Relaxed structures: I4/mmm BaO2(001) on Fm-3m Ba2MgWO6(100)

5 cells of BaO2(001) on 2 of Ba2MgWO6(100), with [2-10] along [001]; the film is strained by −4.7% and −4.7% in the plane and +2.4% along its normal. The learned potential PET-MAD placed the film on the substrate, for up to three pairs of terminations. DFT then relaxed up to 6 Å on each side of the interface, with the rest of the substrate held and the rest of the film rigid, and the same atoms of each slab alone.

The interface (50 Ba, 10 Mg, 120 O and 10 W atoms), relaxed in r2SCAN+rVV10:
190
Lattice="5.7104 5.7104 0 -5.7104 5.7104 0 0 0 53.76" pbc="T T F"
O -1.329 1.331 6.965
Mg -2.853 2.856 6.977
Mg 2.858 2.856 6.977
O -4.377 4.377 6.964
O -1.329 4.378 6.963
O 1.334 4.377 6.964
O -4.377 7.04 6.958
O -1.329 7.041 6.965
O 1.333 7.04 6.958
O -1.329 10.089 6.963
W -5.708 5.709 7.139
W 0.002 5.709 7.139
Ba 0.002 2.855 8.921
Ba -2.852 5.713 8.919
Ba 2.858 5.713 8.919
Ba 0.002 8.565 8.921
O -5.707 5.709 8.969
O 0.004 5.709 8.969
O -2.856 8.564 9.061
O 2.855 8.564 9.061
O 1.493 1.492 11.003
W -2.856 2.855 10.996
W 2.855 2.855 10.996
O -4.217 4.217 11.003
O -1.491 4.215 11.001
O 1.493 4.217 11.003
O -1.494 7.2 11.003
O 1.493 7.203 11.003
O 4.216 7.2 11.003
O -1.491 9.925 11.001
Mg -0.001 5.71 11.051
Mg 5.71 5.71 11.051
O -2.855 2.855 12.932
O 2.855 2.855 12.932
Ba 0 2.855 13.021
Ba -2.855 5.71 13.021
Ba 2.855 5.71 13.021
Ba 0 8.566 13.021
O 0 0 13.11
O 0 5.71 13.11
W 0 0 15.04
O -1.365 1.365 15.04
O 1.365 1.365 15.04
Mg -2.855 2.855 15.04
Mg 2.855 2.855 15.04
O -4.346 4.346 15.04
O -1.365 4.346 15.04
O 1.365 4.346 15.04
O 4.346 4.346 15.04
W 0 5.71 15.04
O -1.365 7.075 15.04
O 1.365 7.075 15.04
O 0 0 16.97
O 0 5.71 16.97
O -2.855 2.855 17.148
Ba 0 2.855 17.059
O 2.855 2.855 17.148
Ba -2.855 5.71 17.059
Ba 2.855 5.71 17.059
Ba 0 8.566 17.059
Mg 0 0 19.078
O -1.49 1.49 19.078
O 1.49 1.49 19.078
W -2.855 2.855 19.078
W 2.855 2.855 19.078
O -4.22 4.22 19.078
O -1.49 4.22 19.078
O 1.49 4.22 19.078
O 4.22 4.22 19.078
Mg 0 5.71 19.078
O -1.49 7.201 19.078
O 1.49 7.201 19.078
O -2.856 2.855 21.003
O 2.855 2.856 21.004
Ba 0.008 2.857 21.088
Ba -2.855 5.719 21.087
Ba 2.855 5.704 21.087
Ba -0.007 8.567 21.088
O 0.002 0.002 21.19
O -0.001 5.711 21.19
W 0.001 0.002 23.126
O -1.359 1.362 23.108
O 1.365 1.368 23.15
O 1.365 4.348 23.146
O -4.35 4.351 23.11
O -1.362 4.351 23.107
W -0.001 5.711 23.126
O -1.366 7.074 23.15
O 1.359 7.071 23.11
O -1.361 10.056 23.145
Mg -2.856 2.856 23.17
Mg 2.856 2.858 23.266
O 0 0.002 25.046
O -0.003 5.705 25.046
Ba -0.046 2.809 25.082
Ba -2.807 5.665 25.084
Ba 2.807 5.76 25.081
Ba 0.044 8.615 25.081
O -2.854 2.856 25.204
O 2.864 2.869 25.37
O 0.505 1.765 27.774
O 1.743 5.3 27.775
O -1.667 6.248 27.776
O -0.443 9.777 27.778
O -2.819 2.923 28.007
Ba 2.885 2.909 27.98
Ba -0.54 4.085 28.728
Ba -3.987 5.195 28.738
Ba 4.05 6.35 28.73
Ba 0.616 7.468 28.738
O 0.672 1.84 29.258
O 1.814 5.131 29.259
O -1.743 6.414 29.26
O -0.611 9.702 29.262
O -2.815 2.926 29.513
O 2.89 2.924 31.372
O -0.538 4.083 31.38
O -3.979 5.205 31.381
O 4.049 6.354 31.381
O 0.611 7.476 31.381
Ba 0.624 1.797 32.102
Ba -2.819 2.924 32.149
Ba 1.763 5.19 32.104
Ba -1.693 6.368 32.099
Ba -0.555 9.761 32.102
O 2.891 2.924 32.862
O -0.535 4.066 32.862
O -3.962 5.208 32.862
O 4.033 6.35 32.862
O 0.607 7.492 32.862
O 0.606 1.782 34.857
O -2.82 2.924 34.857
O 1.748 5.208 34.857
O -1.678 6.35 34.857
O -0.536 9.777 34.857
Ba 2.89 2.925 35.603
Ba -0.536 4.067 35.603
Ba -3.962 5.21 35.603
Ba 4.032 6.352 35.603
Ba 0.606 7.494 35.603
O 0.607 1.782 36.35
O -2.82 2.924 36.35
O 1.749 5.208 36.35
O -1.677 6.35 36.35
O -0.535 9.777 36.35
O 2.89 2.924 38.344
O -0.536 4.066 38.344
O -3.962 5.208 38.344
O 4.032 6.35 38.344
O 0.606 7.492 38.344
Ba 0.606 1.783 39.091
Ba -2.82 2.925 39.091
Ba 1.748 5.21 39.091
Ba -1.678 6.352 39.091
Ba -0.536 9.778 39.091
O 2.891 2.924 39.837
O -0.535 4.066 39.837
O -3.962 5.208 39.837
O 4.033 6.35 39.837
O 0.607 7.492 39.837
O 0.606 1.782 41.831
O -2.82 2.924 41.831
O 1.748 5.208 41.831
O -1.678 6.35 41.831
O -0.536 9.777 41.831
Ba 2.889 2.922 42.565
Ba -0.537 4.064 42.565
Ba -3.963 5.207 42.565
Ba 4.031 6.348 42.565
Ba 0.605 7.491 42.565
O 0.606 1.783 43.315
O -2.821 2.925 43.315
O 1.748 5.21 43.315
O -1.679 6.352 43.315
O -0.537 9.778 43.315
O 2.887 2.916 45.298
O -0.539 4.058 45.298
O -3.965 5.2 45.298
O 4.029 6.342 45.298
O 0.603 7.484 45.298
Ba 0.604 1.772 46.035
Ba -2.822 2.914 46.035
Ba 1.746 5.198 46.035
Ba -1.68 6.34 46.035
Ba -0.538 9.767 46.035
O 2.889 2.915 46.792
O -0.537 4.057 46.792
O -3.963 5.199 46.792
O 4.032 6.341 46.792
O 0.605 7.483 46.792

The strained slab of I4/mmm BaO2(001) alone (30 Ba and 60 O atoms), relaxed in r2SCAN+rVV10:
90
Lattice="5.7104 5.7104 0 -5.7104 5.7104 0 0 0 32" pbc="T T F"
O 0.608 1.781 6.555
O -2.82 2.923 6.555
O 1.749 5.208 6.556
O -1.677 6.351 6.556
O -0.535 9.775 6.556
Ba 2.89 2.922 7.314
Ba -0.536 4.065 7.31
Ba -3.962 5.206 7.312
Ba 4.033 6.349 7.31
Ba 0.605 7.491 7.316
O 0.605 1.783 8.049
O -2.82 2.924 8.049
O 1.748 5.209 8.05
O -1.679 6.349 8.05
O -0.536 9.778 8.05
O 2.893 2.933 10.033
O -0.534 4.075 10.033
O -3.96 5.217 10.033
O 4.035 6.359 10.033
O 0.608 7.502 10.033
Ba 0.608 1.788 10.78
Ba -2.818 2.93 10.781
Ba 1.75 5.214 10.778
Ba -1.676 6.356 10.78
Ba -0.534 9.783 10.781
O 2.894 2.932 11.516
O -0.533 4.074 11.516
O -3.959 5.216 11.516
O 4.036 6.358 11.516
O 0.609 7.5 11.516
O 0.609 1.79 13.51
O -2.817 2.932 13.51
O 1.751 5.216 13.51
O -1.675 6.358 13.51
O -0.533 9.784 13.51
Ba 2.893 2.933 14.257
Ba -0.533 4.075 14.257
Ba -3.96 5.217 14.257
Ba 4.035 6.359 14.257
Ba 0.609 7.501 14.257
O 0.61 1.79 15.003
O -2.817 2.932 15.003
O 1.752 5.216 15.003
O -1.675 6.358 15.003
O -0.533 9.784 15.003
O 2.893 2.932 16.997
O -0.533 4.074 16.997
O -3.959 5.216 16.997
O 4.035 6.358 16.997
O 0.609 7.5 16.997
Ba 0.609 1.791 17.744
Ba -2.818 2.933 17.744
Ba 1.751 5.217 17.744
Ba -1.675 6.359 17.744
Ba -0.533 9.786 17.744
O 2.894 2.932 18.49
O -0.533 4.074 18.49
O -3.959 5.216 18.49
O 4.036 6.358 18.49
O 0.609 7.5 18.49
O 0.609 1.79 20.485
O -2.817 2.932 20.485
O 1.751 5.216 20.485
O -1.675 6.358 20.485
O -0.533 9.784 20.485
Ba 2.892 2.93 21.218
Ba -0.534 4.072 21.218
Ba -3.961 5.214 21.218
Ba 4.034 6.356 21.218
Ba 0.608 7.498 21.218
O 0.608 1.791 21.968
O -2.818 2.933 21.968
O 1.75 5.218 21.968
O -1.676 6.359 21.968
O -0.534 9.786 21.968
O 2.89 2.923 23.951
O -0.536 4.066 23.951
O -3.962 5.208 23.951
O 4.032 6.35 23.951
O 0.606 7.492 23.951
Ba 0.607 1.78 24.688
Ba -2.819 2.922 24.688
Ba 1.749 5.206 24.688
Ba -1.677 6.348 24.688
Ba -0.535 9.774 24.688
O 2.892 2.922 25.445
O -0.534 4.065 25.445
O -3.96 5.207 25.445
O 4.034 6.349 25.445
O 0.608 7.491 25.445

The interface (50 Ba, 10 Mg, 120 O and 10 W atoms), relaxed in r2SCAN+rVV10:
190
Lattice="5.7104 5.7104 0 -5.7104 5.7104 0 0 0 53.76" pbc="T T F"
O -0.009 5.709 7.066
O 5.702 5.709 7.066
Ba 0.002 2.854 7.25
Ba 0.002 8.564 7.25
Ba -2.845 5.715 7.25
Ba 2.865 5.715 7.25
O -2.854 8.562 7.279
O 2.856 8.562 7.279
Mg 0 0 9.111
Mg 0 5.71 9.111
W -2.855 2.856 9.209
W 2.856 2.856 9.209
O -4.214 4.214 9.203
O -1.493 4.213 9.203
O 1.496 4.214 9.203
O -4.214 7.205 9.204
O -1.496 7.203 9.206
O 1.496 7.205 9.204
O 4.215 7.203 9.206
O -1.493 9.924 9.203
O -2.854 2.855 11.142
O 2.856 2.855 11.142
Ba 0 2.856 11.237
Ba -2.854 5.713 11.237
Ba 2.857 5.713 11.237
Ba 0 8.567 11.237
O 0.001 5.708 11.33
O 0.001 11.418 11.33
W 0 0 13.252
O -1.365 1.365 13.252
O 1.365 1.365 13.252
Mg -2.855 2.855 13.252
Mg 2.855 2.855 13.252
O -4.346 4.346 13.252
O -1.365 4.346 13.252
O 1.365 4.346 13.252
O 4.346 4.346 13.252
W 0 5.71 13.252
O -1.365 7.075 13.252
O 1.365 7.075 13.252
O 0 0 15.182
O 0 5.71 15.182
Ba 0 2.855 15.271
Ba -2.855 5.71 15.271
Ba 2.855 5.71 15.271
Ba 0 8.566 15.271
O -2.855 2.855 15.359
O 2.855 2.855 15.359
Mg 0 0 17.29
O -1.49 1.49 17.29
O 1.49 1.49 17.29
W -2.855 2.855 17.29
W 2.855 2.855 17.29
O -4.22 4.22 17.29
O -1.49 4.22 17.29
O 1.49 4.22 17.29
O 4.22 4.22 17.29
Mg 0 5.71 17.29
O -1.49 7.201 17.29
O 1.49 7.201 17.29
O -2.855 2.855 19.22
O 2.855 2.855 19.22
Ba 0 2.855 19.308
Ba -2.855 5.71 19.308
Ba 2.855 5.71 19.308
Ba 0 8.566 19.308
O 0 0 19.397
O 0 5.71 19.397
Mg -2.853 2.856 21.259
Mg 2.851 2.858 21.304
O 1.369 4.346 21.339
O 4.334 4.339 21.322
O -1.355 4.355 21.318
W 0.007 5.711 21.335
W 5.696 5.708 21.328
O -1.363 7.077 21.343
O 1.364 7.074 21.329
O 4.344 7.071 21.304
O 1.355 10.06 21.329
O 1.357 1.365 21.354
O -2.782 2.866 23.292
O 0.018 5.709 23.279
O 5.648 5.695 23.255
Ba 0.04 2.871 23.407
Ba 2.851 5.667 23.436
Ba -2.849 5.754 23.375
Ba -0.053 8.555 23.403
O 2.843 2.878 23.498
W -2.83 2.897 25.098
O 1.5 9.904 25.176
O 1.451 1.467 25.306
O -1.517 1.555 25.323
O 1.555 7.278 25.303
Mg -0.017 11.379 25.296
O -1.558 4.254 25.381
Mg 0.068 5.798 25.417
O -1.542 7.168 25.415
W -2.903 8.503 25.371
O 1.52 4.194 25.51
O -1.509 9.813 25.505
O -3.245 7.992 27.532
O 0.41 6.738 27.634
O -4.241 4.511 27.721
O -0.852 3.328 27.859
O 3.803 5.705 27.854
Ba -1.999 5.628 28.13
Ba -0.74 9.09 28.228
Ba 1.477 4.526 28.534
Ba 0.321 1.143 28.666
Ba 2.601 7.887 28.695
O -2.94 7.999 28.991
O 0.189 6.72 29.112
O -4.233 4.542 29.214
O -0.855 3.441 29.342
O 3.815 5.59 29.34
O 0.344 1.117 31.268
O 1.479 4.508 31.262
O -1.978 5.675 31.254
O 2.599 7.924 31.27
O -0.813 9.077 31.254
Ba -0.826 3.398 32.007
Ba -4.243 4.518 31.982
Ba 3.764 5.644 32.016
Ba 0.303 6.793 31.985
Ba -3.081 7.945 32.031
O 0.326 1.092 32.746
O 1.468 4.518 32.746
O -1.958 5.66 32.746
O 2.61 7.944 32.746
O -0.816 9.086 32.746
O -0.816 3.376 34.741
O -4.243 4.518 34.741
O 3.752 5.66 34.741
O 0.326 6.802 34.741
O -3.101 7.944 34.741
Ba 0.325 1.093 35.487
Ba 1.467 4.519 35.487
Ba -1.959 5.662 35.487
Ba 2.609 7.946 35.487
Ba -0.817 9.088 35.487
O -0.816 3.376 36.234
O -4.242 4.518 36.234
O 3.752 5.66 36.234
O 0.326 6.802 36.234
O -3.1 7.944 36.234
O 0.326 1.092 38.228
O 1.468 4.518 38.228
O -1.959 5.66 38.228
O 2.61 7.944 38.228
O -0.817 9.086 38.228
Ba -0.817 3.377 38.975
Ba -4.243 4.519 38.975
Ba 3.752 5.662 38.975
Ba 0.325 6.804 38.975
Ba -3.101 7.946 38.975
O 0.326 1.092 39.721
O 1.468 4.518 39.721
O -1.958 5.66 39.721
O 2.61 7.944 39.721
O -0.816 9.086 39.721
O -0.816 3.376 41.715
O -4.243 4.518 41.715
O 3.752 5.66 41.715
O 0.326 6.802 41.715
O -3.101 7.944 41.715
Ba 0.324 1.09 42.449
Ba 1.466 4.516 42.449
Ba -1.96 5.659 42.449
Ba 2.608 7.943 42.449
Ba -0.818 9.085 42.449
O -0.817 3.377 43.198
O -4.244 4.52 43.198
O 3.751 5.662 43.198
O 0.325 6.804 43.198
O -3.101 7.946 43.198
O 0.323 1.083 45.182
O 1.465 4.51 45.182
O -1.962 5.652 45.182
O 2.607 7.936 45.182
O -0.819 9.078 45.182
Ba -0.819 3.366 45.919
Ba -4.245 4.508 45.919
Ba 3.75 5.65 45.919
Ba 0.324 6.793 45.919
Ba -3.103 7.934 45.919
O 0.325 1.083 46.676
O 1.467 4.509 46.676
O -1.96 5.651 46.676
O 2.609 7.935 46.676
O -0.817 9.077 46.676

The interface (50 Ba, 10 Mg, 120 O and 10 W atoms), relaxed in r2SCAN+rVV10:
190
Lattice="5.7104 5.7104 0 -5.7104 5.7104 0 0 0 56" pbc="T T F"
O -2.853 2.858 7.278
O 2.858 2.857 7.278
Ba -0.002 2.857 7.413
Ba -0.002 8.568 7.413
W -2.855 2.855 9.104
W 2.856 2.855 9.104
O -1.428 1.503 9.17
O 1.432 1.504 9.168
O -1.429 4.206 9.169
O 1.432 4.206 9.17
O -1.428 7.213 9.17
O 1.432 7.214 9.168
O -1.429 9.916 9.169
O 1.432 9.916 9.17
Mg 0.001 0.001 9.397
Mg 0.001 5.711 9.397
O -2.854 2.855 11.092
O -2.854 8.565 11.092
Ba -2.855 5.711 11.167
Ba 2.855 5.711 11.167
Ba 0 2.856 11.254
Ba 0 8.567 11.254
O 0 5.708 11.358
O 0 11.418 11.358
W 0 0 13.273
O -1.365 1.365 13.273
O 1.365 1.365 13.273
Mg -2.855 2.855 13.273
Mg 2.855 2.855 13.273
O -4.346 4.346 13.273
O -1.365 4.346 13.273
O 1.365 4.346 13.273
O 4.346 4.346 13.273
W 0 5.71 13.273
O -1.365 7.075 13.273
O 1.365 7.075 13.273
O 0 0 15.203
O 0 5.71 15.203
Ba 0 2.855 15.291
Ba -2.855 5.71 15.291
Ba 2.855 5.71 15.291
Ba 0 8.566 15.291
O -2.855 2.855 15.38
O 2.855 2.855 15.38
Mg 0 0 17.31
O -1.49 1.49 17.31
O 1.49 1.49 17.31
W -2.855 2.855 17.31
W 2.855 2.855 17.31
O -4.22 4.22 17.31
O -1.49 4.22 17.31
O 1.49 4.22 17.31
O 4.22 4.22 17.31
Mg 0 5.71 17.31
O -1.49 7.201 17.31
O 1.49 7.201 17.31
O -2.855 2.855 19.24
O 2.855 2.855 19.24
Ba 0 2.855 19.329
Ba -2.855 5.71 19.329
Ba 2.855 5.71 19.329
Ba 0 8.566 19.329
O 0 0 19.418
O 0 5.71 19.418
W 0 0 21.348
O -1.365 1.365 21.348
O 1.365 1.365 21.348
Mg -2.855 2.855 21.348
Mg 2.855 2.855 21.348
O -4.346 4.346 21.348
O -1.365 4.346 21.348
O 1.365 4.346 21.348
O 4.346 4.346 21.348
W 0 5.71 21.348
O -1.365 7.075 21.348
O 1.365 7.075 21.348
O -5.693 5.699 23.269
O -0.017 5.722 23.269
Ba -0.001 2.855 23.355
Ba 0.002 8.566 23.364
Ba -2.854 5.709 23.463
Ba 2.856 5.713 23.458
O -2.833 8.566 23.534
O 2.835 8.564 23.535
Mg -0.005 5.716 25.227
Mg 0.007 11.411 25.228
O -1.432 1.493 25.384
O 1.47 1.498 25.448
O -1.465 4.21 25.448
O 1.433 4.215 25.383
O -1.416 9.911 25.449
W 2.87 2.871 25.503
O -1.441 7.226 25.516
O 1.419 7.217 25.452
W 2.843 8.55 25.509
O 1.443 9.902 25.517
Ba 0.002 2.85 27.124
Ba -0.001 8.556 27.288
O 2.786 3.005 27.356
O 2.932 8.422 27.359
O 4.829 5.148 29.545
O 1.017 6.413 29.57
O 0.056 2.923 29.687
O -2.127 7.456 29.849
O -3.426 4.106 29.866
Ba 2.439 4.055 29.936
Ba 3.394 7.496 30.005
Ba -4.471 6.364 30.649
Ba -1.097 5.197 30.672
Ba 0.073 8.639 30.845
O 4.561 5.268 31.019
O 1.282 6.275 31.043
O 0.073 2.924 31.165
O -2.239 7.575 31.333
O -3.333 4.002 31.352
O 2.361 4.063 33.299
O -1.066 5.238 33.31
O -4.5 6.323 33.309
O 3.496 7.498 33.298
O 0.072 8.635 33.327
Ba 0.074 2.925 33.98
Ba 4.613 5.226 34.031
Ba 1.242 6.333 34.029
Ba -3.336 4.053 34.072
Ba -2.23 7.507 34.069
O 2.357 4.067 34.793
O -1.069 5.209 34.793
O -4.495 6.351 34.793
O 3.499 7.493 34.793
O 0.073 8.635 34.793
O 0.073 2.925 36.787
O -3.354 4.067 36.787
O 4.641 5.209 36.787
O 1.215 6.351 36.787
O -2.212 7.493 36.787
Ba 2.356 4.068 37.534
Ba -1.07 5.21 37.534
Ba -4.496 6.352 37.534
Ba 3.499 7.494 37.534
Ba 0.072 8.636 37.534
O 0.073 2.925 38.28
O -3.353 4.067 38.28
O 4.641 5.209 38.28
O 1.215 6.351 38.28
O -2.211 7.493 38.28
O 2.357 4.067 40.274
O -1.069 5.209 40.274
O -4.496 6.351 40.274
O 3.499 7.493 40.274
O 0.073 8.635 40.274
Ba 0.072 2.926 41.021
Ba -3.354 4.068 41.021
Ba 4.641 5.21 41.021
Ba 1.214 6.352 41.021
Ba -2.212 7.494 41.021
O 2.357 4.067 41.767
O -1.069 5.209 41.767
O -4.495 6.351 41.767
O 3.499 7.493 41.767
O 0.073 8.635 41.767
O 0.073 2.925 43.762
O -3.354 4.067 43.762
O 4.641 5.209 43.762
O 1.215 6.351 43.762
O -2.212 7.493 43.762
Ba 2.355 4.065 44.496
Ba -1.071 5.207 44.496
Ba -4.497 6.349 44.496
Ba 3.497 7.491 44.496
Ba 0.071 8.633 44.496
O 0.072 2.926 45.245
O -3.354 4.068 45.245
O 4.64 5.21 45.245
O 1.214 6.352 45.245
O -2.212 7.494 45.245
O 2.354 4.058 47.229
O -1.072 5.2 47.229
O -4.499 6.343 47.229
O 3.496 7.485 47.229
O 0.07 8.627 47.229
Ba 0.071 2.915 47.965
Ba -3.356 4.057 47.965
Ba 4.639 5.199 47.965
Ba 1.212 6.341 47.965
Ba -2.214 7.483 47.965
O 2.356 4.057 48.723
O -1.071 5.199 48.723
O -4.497 6.341 48.723
O 3.498 7.484 48.723
O 0.072 8.626 48.723
